Relaxed surfaces of Hf2N2Te (P-3m1)

Miller indices refer to the conventional cell with roughly a = 3.7 Å, c = 6.8 Å. A slab's termination, or an adsorbate's site, needn't be the most stable one. Unless it was free, the lattice is the bulk crystal's, which may come from another functional.

A (01-11) slab (20 Hf, 20 N and 10 Te atoms), relaxed in r2SCAN:
50
Lattice="7.3224 0 0 1.8306 7.7236 0 0 0 28.2524" pbc="T T F"
Te 5.437 6.937 6.975
N 7.296 3.389 7.608
N 3.67 3.218 7.678
Te 7.284 0.07 7.957
Hf 5.527 2.546 8.297
Hf 1.782 2.614 8.304
Hf 3.725 5.144 8.431
Hf 7.237 5.225 8.434
N 1.821 4.505 9.248
N 5.485 4.454 9.304
N 1.856 1.96 10.334
N 5.441 1.942 10.358
Hf 7.309 1.154 11.082
Te 3.676 6.503 11.11
Te 7.282 6.498 11.15
Hf 3.647 1.21 11.204
Hf 1.818 3.945 11.254
Hf 5.482 3.917 11.311
N 7.319 3.13 12.016
N 3.64 3.148 12.088
N 7.298 0.676 13.213
N 3.658 0.681 13.273
Hf 3.643 7.606 13.999
Hf 7.306 2.624 14.115
Te 1.815 5.135 14.064
Te 5.481 5.112 14.1
Hf 7.313 7.623 14.051
Hf 3.653 2.64 14.167
N 1.807 1.841 14.893
N 5.49 1.847 14.952
N 3.656 7.098 16.078
N 7.3 7.116 16.149
Hf 1.814 6.329 16.854
Hf 5.478 6.302 16.91
Hf 1.819 1.312 16.963
Te 7.337 3.747 17.012
Hf 5.48 1.368 17.085
Te 3.621 3.742 17.052
N 3.61 0.561 17.832
N 7.347 0.579 17.808
N 5.475 5.739 18.916
N 1.81 5.791 18.861
Hf 7.379 5.018 19.728
Hf 3.572 5.098 19.731
Hf 5.513 7.63 19.862
Hf 9.092 7.696 19.868
Te 5.503 2.45 20.205
N 3.626 7.021 20.488
N 7.322 6.853 20.556
Te 1.858 3.294 21.173

A (0001) slab (8 Hf, 8 N and 4 Te atoms), relaxed in r2SCAN:
20
Lattice="3.6612 0 0 0 6.3414 0 0 0 29.0856" pbc="T T F"
Te 0 0.125 7.606
Hf 1.831 5.401 9.655
Hf 0 2.052 9.87
N 0 4.136 9.997
N 1.831 1.121 10.228
N 1.831 5.283 11.843
N 0 2.116 11.982
Hf 0 4.239 12.227
Hf 1.831 1.046 12.362
Te 1.831 3.204 14.534
Te 0 6.308 14.552
Hf 0 2.125 16.723
Hf 1.831 5.273 16.859
N 1.831 1.055 17.104
N 0 4.229 17.243
N 0 2.05 18.858
N 1.831 5.376 19.088
Hf 1.831 1.118 19.216
Hf 0 4.111 19.43
Te 1.831 3.046 21.479

A (10-10) slab (20 Hf, 20 N and 10 Te atoms), relaxed in r2SCAN:
50
Lattice="7.0428 0 0 0 7.3224 0 0 0 30.8536" pbc="T T F"
Te 1.547 0.002 6.57
Hf 2.429 1.69 8.668
N 4.422 1.792 8.74
N 4.422 5.534 8.74
Hf 2.43 5.636 8.668
N 2.579 3.663 9.567
Hf 4.731 3.663 9.629
Hf 4.846 0.002 9.706
N 2.673 0.002 9.798
Te 0.035 1.847 10.479
Te 0.034 5.477 10.478
Hf 2.219 3.663 11.692
N 4.377 3.663 11.717
Hf 2.232 0 11.826
N 4.417 0.001 11.834
Hf 4.783 1.847 12.788
N 2.632 1.86 12.804
N 2.633 5.464 12.807
Hf 4.784 5.477 12.787
Te 7.024 3.663 13.796
Te 0.01 7.321 13.823
Hf 2.249 1.835 14.905
N 4.399 1.83 14.902
Hf 2.242 5.487 14.908
N 4.404 5.492 14.904
N 2.638 3.661 15.949
Hf 4.8 3.666 15.946
Hf 4.794 7.318 15.948
N 2.643 0.001 15.952
Te 7.033 1.832 17.03
Te 0.018 5.49 17.058
N 4.41 3.689 18.046
N 4.411 7.293 18.05
Hf 2.259 3.676 18.067
Hf 2.26 7.306 18.066
N 2.625 1.83 19.02
Hf 4.811 1.83 19.027
N 2.666 5.49 19.136
Hf 4.824 5.49 19.162
Te 7.009 3.676 20.375
Te 7.008 7.306 20.374
Hf 2.197 1.829 21.148
N 4.37 1.829 21.055
Hf 2.312 5.49 21.224
N 4.463 5.49 21.286
N 2.621 0.039 22.114
N 2.62 3.619 22.114
Hf 4.613 0.14 22.185
Hf 4.613 3.517 22.186
Te 5.496 1.829 24.284

A (01-12) slab (24 Hf, 24 N and 12 Te atoms), relaxed in r2SCAN:
60
Lattice="7.3224 0 0 0 9.477 0 0 0 29.1377" pbc="T T F"
Te 0 8.932 7.291
N 0 5.676 7.938
N 3.661 6.053 7.971
Hf 1.737 6.804 8.33
Hf 5.586 6.804 8.33
Te 1.883 2.054 9.371
Te 5.44 2.054 9.371
Hf 0 4.364 9.422
Hf 3.661 4.506 9.386
N 1.815 5.41 9.921
N 5.508 5.41 9.921
N 1.891 8.184 10.026
N 5.431 8.184 10.026
Hf 0 9.183 10.385
Hf 3.661 9.19 10.591
Hf 1.833 6.659 11.574
Hf 5.489 6.659 11.574
N 0 7.628 11.957
N 3.661 7.655 12.067
N 0 0.86 12.275
Te 0 4.164 12.347
Te 3.661 4.163 12.282
N 3.661 0.897 12.361
Hf 1.81 1.869 12.891
Hf 5.512 1.869 12.891
Hf 0 8.782 13.776
Hf 3.661 8.799 13.851
N 1.814 0.295 14.328
N 5.509 0.295 14.328
Te 1.829 6.365 14.569
Te 5.493 6.365 14.569
N 1.814 2.958 14.81
N 5.509 2.958 14.81
Hf 3.661 3.931 15.286
Hf 0 3.948 15.362
Hf 1.81 1.383 16.247
Hf 5.512 1.383 16.247
N 3.661 2.355 16.777
Te 0 8.565 16.791
N 0 2.393 16.862
Te 3.661 8.567 16.856
N 3.661 5.075 17.07
N 0 5.102 17.181
Hf 1.833 6.071 17.564
Hf 5.489 6.071 17.564
Hf 3.661 3.54 18.546
Hf 0 3.547 18.753
N 1.891 4.546 19.112
N 5.431 4.546 19.112
N 1.815 7.32 19.217
N 5.508 7.32 19.217
Hf 0 8.366 19.715
Te 1.883 1.198 19.767
Te 5.44 1.198 19.767
Hf 3.661 8.223 19.752
Hf 1.737 5.926 20.808
Hf 5.586 5.926 20.808
N 3.661 6.677 21.167
N 0 7.054 21.199
Te 0 3.798 21.847
